Relaxed structures: P-6m2 InSe(0001) on P42/mbc PdSe(100)

6 cells of InSe(0001) on 1 of PdSe(100), with [10-10] along [001]; the film is strained by +0.8% and −3.5% in the plane and +1.0% along its normal. The learned potential PET-MAD placed the film on the substrate, for up to three pairs of terminations. DFT then relaxed up to 6 Å on each side of the interface, with the rest of the substrate held and the rest of the film rigid, and the same atoms of each slab alone.

The strained slab of P-6m2 InSe(0001) alone (48 In and 48 Se atoms), relaxed in r2SCAN+rVV10:
96
Lattice="7.0256 0 0 0 11.6486 0 0 0 44.8" pbc="T T F"
Se 3.537 1.131 6.907
Se 0.023 3.072 6.907
Se 3.538 5.013 6.907
Se 0.023 6.956 6.907
Se 3.536 8.896 6.907
Se 0.025 10.838 6.905
In 5.842 1.129 8.207
In 2.329 3.072 8.207
In 5.841 5.013 8.208
In 2.329 6.954 8.207
In 5.841 8.898 8.207
In 2.328 10.837 8.207
In 5.832 1.133 10.998
In 2.318 3.075 10.998
In 5.83 5.016 10.998
In 2.318 6.957 10.998
In 5.831 8.899 10.997
In 2.318 10.839 10.997
Se 3.527 1.134 12.292
Se 0.014 3.075 12.292
Se 3.527 5.016 12.292
Se 0.014 6.958 12.292
Se 3.527 8.899 12.292
Se 0.014 10.841 12.292
Se 5.854 1.137 15.445
Se 2.341 3.078 15.445
Se 5.854 5.02 15.445
Se 2.341 6.961 15.445
Se 5.854 8.902 15.445
Se 2.341 10.844 15.445
In 1.135 1.137 16.742
In 4.648 3.078 16.742
In 1.135 5.019 16.742
In 4.648 6.961 16.742
In 1.135 8.902 16.742
In 4.648 10.844 16.742
In 1.134 1.133 19.528
In 4.647 3.074 19.528
In 1.134 5.016 19.528
In 4.647 6.957 19.528
In 1.134 8.899 19.528
In 4.647 10.84 19.528
Se 5.853 1.133 20.827
Se 2.34 3.075 20.827
Se 5.853 5.016 20.827
Se 2.34 6.958 20.827
Se 5.853 8.899 20.827
Se 2.34 10.841 20.827
Se 3.529 1.137 23.979
Se 0.016 3.079 23.979
Se 3.529 5.02 23.979
Se 0.016 6.962 23.979
Se 3.529 8.903 23.979
Se 0.016 10.845 23.979
In 5.834 1.137 25.274
In 2.321 3.078 25.274
In 5.834 5.02 25.274
In 2.321 6.961 25.274
In 5.834 8.903 25.274
In 2.321 10.844 25.274
In 5.832 1.133 28.06
In 2.32 3.075 28.06
In 5.832 5.016 28.06
In 2.32 6.957 28.06
In 5.832 8.899 28.06
In 2.32 10.84 28.06
Se 3.527 1.134 29.358
Se 0.014 3.075 29.358
Se 3.527 5.016 29.358
Se 0.014 6.958 29.358
Se 3.527 8.899 29.358
Se 0.014 10.841 29.358
Se 5.854 1.137 32.511
Se 2.341 3.078 32.511
Se 5.854 5.02 32.511
Se 2.341 6.961 32.511
Se 5.854 8.902 32.511
Se 2.341 10.844 32.511
In 1.135 1.137 33.808
In 4.648 3.078 33.808
In 1.135 5.019 33.808
In 4.648 6.961 33.808
In 1.135 8.902 33.808
In 4.648 10.844 33.808
In 1.144 1.133 36.597
In 4.657 3.074 36.597
In 1.144 5.016 36.597
In 4.657 6.957 36.597
In 1.144 8.898 36.597
In 4.657 10.84 36.597
Se 5.867 1.131 37.895
Se 2.354 3.073 37.895
Se 5.867 5.014 37.895
Se 2.354 6.956 37.895
Se 5.867 8.897 37.895
Se 2.354 10.839 37.895

The interface (48 In, 48 Pd and 96 Se atoms), relaxed in r2SCAN+rVV10:
192
Lattice="7.0256 0 0 0 11.6486 0 0 0 69.12" pbc="T T F"
Se 1.78 7.218 7.056
Se 5.25 7.223 7.053
Pd 0.002 9.276 7.302
Pd 3.514 8.939 7.591
Se 1.684 3.9 7.85
Se 5.345 3.899 7.849
Pd 3.518 5.539 7.909
Pd 2.09 1.53 7.993
Pd 4.935 1.529 7.995
Se 1.841 10.659 7.99
Se 5.189 10.658 7.989
Pd 0.001 7.146 8.821
Pd 0 4.352 9.61
Se 1.779 1.137 10.355
Se 5.246 1.135 10.357
Se 1.63 7.893 10.499
Se 5.395 7.891 10.499
Pd 1.884 10.357 10.456
Pd 5.144 10.355 10.456
Pd 3.512 6.336 10.721
Pd 3.512 2.723 10.832
Se 1.898 4.541 11.222
Se 5.126 4.541 11.224
Pd 0 1.66 11.865
Pd 0 7.484 12.294
Se 1.932 10.368 12.928
Se 5.094 10.368 12.928
Pd 3.513 8.522 13.332
Pd 3.513 0.525 13.478
Se 1.581 2.063 13.711
Se 5.444 2.063 13.711
Pd 1.756 4.51 13.678
Pd 5.269 4.51 13.678
Se 1.756 6.948 13.868
Se 5.269 6.948 13.868
Pd 0 10.135 14.466
Pd 0 1.513 15.517
Se 1.756 4.7 16.116
Se 5.269 4.7 16.116
Pd 1.756 7.138 16.306
Pd 5.269 7.138 16.306
Se 1.581 9.585 16.272
Se 5.444 9.585 16.272
Pd 3.513 11.123 16.505
Pd 3.513 3.127 16.651
Se 1.932 1.281 17.055
Se 5.094 1.281 17.055
Pd 0 4.165 17.689
Pd 0 9.989 18.119
Se 1.932 7.105 18.753
Se 5.094 7.105 18.753
Pd 3.513 8.951 19.156
Pd 3.513 5.299 19.303
Pd 1.756 1.314 19.502
Pd 5.269 1.314 19.502
Se 1.581 3.761 19.535
Se 5.444 3.761 19.535
Se 1.756 10.525 19.692
Se 5.269 10.525 19.692
Pd 0 7.338 20.291
Pd 0 4.311 21.341
Se 1.756 1.124 21.94
Se 5.269 1.124 21.94
Se 1.581 7.888 22.097
Se 5.444 7.888 22.097
Pd 1.756 10.335 22.13
Pd 5.269 10.335 22.13
Pd 3.513 6.35 22.329
Pd 3.513 2.697 22.476
Se 1.932 4.544 22.879
Se 5.094 4.544 22.879
Pd 0 1.66 23.514
Pd 0 7.498 23.975
Se 1.912 10.364 24.577
Se 5.11 10.365 24.576
Pd 3.511 0.528 25.029
Pd 3.512 8.554 25.032
Se 1.632 2.076 25.276
Se 5.39 2.077 25.273
Pd 1.811 4.52 25.345
Pd 5.213 4.522 25.345
Se 1.779 6.947 25.507
Se 5.247 6.948 25.511
Pd 7.022 10.121 26.164
Pd 7.021 1.309 26.909
Se 1.735 4.671 27.81
Se 5.28 4.671 27.81
Pd 1.492 7.156 27.882
Pd 5.525 7.157 27.889
Pd 3.505 11.064 27.857
Se 1.555 9.559 27.964
Se 5.46 9.562 27.964
Pd 3.507 2.993 28.202
Se 1.827 1.175 28.573
Se 5.181 1.171 28.558
Pd 7.021 3.252 28.71
Se 7.016 7.256 31.037
Se 3.507 5.334 31.134
Se 3.502 9.21 31.148
Se 0.012 11.145 31.166
Se 0.011 3.402 31.305
Se 3.532 1.447 31.373
In 2.28 7.273 32.435
In 5.818 9.195 32.424
In 5.869 1.386 32.546
In 2.349 3.44 32.545
In 5.786 5.404 32.468
In 2.275 11.105 32.511
In 5.819 9.202 35.242
In 5.824 1.437 35.295
In 2.303 3.392 35.298
In 5.815 5.335 35.266
In 2.296 7.268 35.25
In 2.299 11.14 35.278
Se 3.512 1.442 36.567
Se -0.001 3.384 36.567
Se 3.512 5.325 36.567
Se -0.001 7.266 36.567
Se 3.512 9.208 36.567
Se -0.001 11.149 36.567
Se 5.839 1.445 39.72
Se 2.326 3.387 39.72
Se 5.839 5.328 39.72
Se 2.326 7.27 39.72
Se 5.839 9.211 39.72
Se 2.326 11.152 39.72
In 1.12 1.445 41.017
In 4.633 3.386 41.017
In 1.12 5.328 41.017
In 4.633 7.269 41.017
In 1.12 9.211 41.017
In 4.633 11.152 41.017
In 1.119 1.441 43.803
In 4.632 3.383 43.803
In 1.119 5.324 43.803
In 4.632 7.266 43.803
In 1.119 9.207 43.803
In 4.632 11.149 43.803
Se 5.838 1.442 45.101
Se 2.325 3.383 45.101
Se 5.838 5.325 45.101
Se 2.325 7.266 45.101
Se 5.838 9.208 45.101
Se 2.325 11.149 45.101
Se 3.514 1.446 48.253
Se 0.001 3.387 48.253
Se 3.514 5.329 48.253
Se 0.001 7.27 48.253
Se 3.514 9.212 48.253
Se 0.001 11.153 48.253
In 5.819 1.445 49.549
In 2.306 3.387 49.549
In 5.819 5.328 49.549
In 2.306 7.27 49.549
In 5.819 9.211 49.549
In 2.306 11.153 49.549
In 5.817 1.442 52.335
In 2.305 3.383 52.335
In 5.817 5.324 52.335
In 2.305 7.266 52.335
In 5.817 9.207 52.335
In 2.305 11.149 52.335
Se 3.512 1.442 53.632
Se -0.001 3.384 53.632
Se 3.512 5.325 53.632
Se -0.001 7.266 53.632
Se 3.512 9.208 53.632
Se -0.001 11.149 53.632
Se 5.839 1.445 56.785
Se 2.326 3.387 56.785
Se 5.839 5.328 56.785
Se 2.326 7.27 56.785
Se 5.839 9.211 56.785
Se 2.326 11.152 56.785
In 1.12 1.445 58.082
In 4.633 3.386 58.082
In 1.12 5.328 58.082
In 4.633 7.269 58.082
In 1.12 9.211 58.082
In 4.633 11.152 58.082
In 1.129 1.441 60.872
In 4.642 3.382 60.872
In 1.129 5.324 60.872
In 4.642 7.265 60.872
In 1.129 9.207 60.872
In 4.642 11.148 60.872
Se 5.852 1.44 62.17
Se 2.339 3.381 62.17
Se 5.852 5.323 62.17
Se 2.339 7.264 62.17
Se 5.852 9.206 62.17
Se 2.339 11.147 62.17
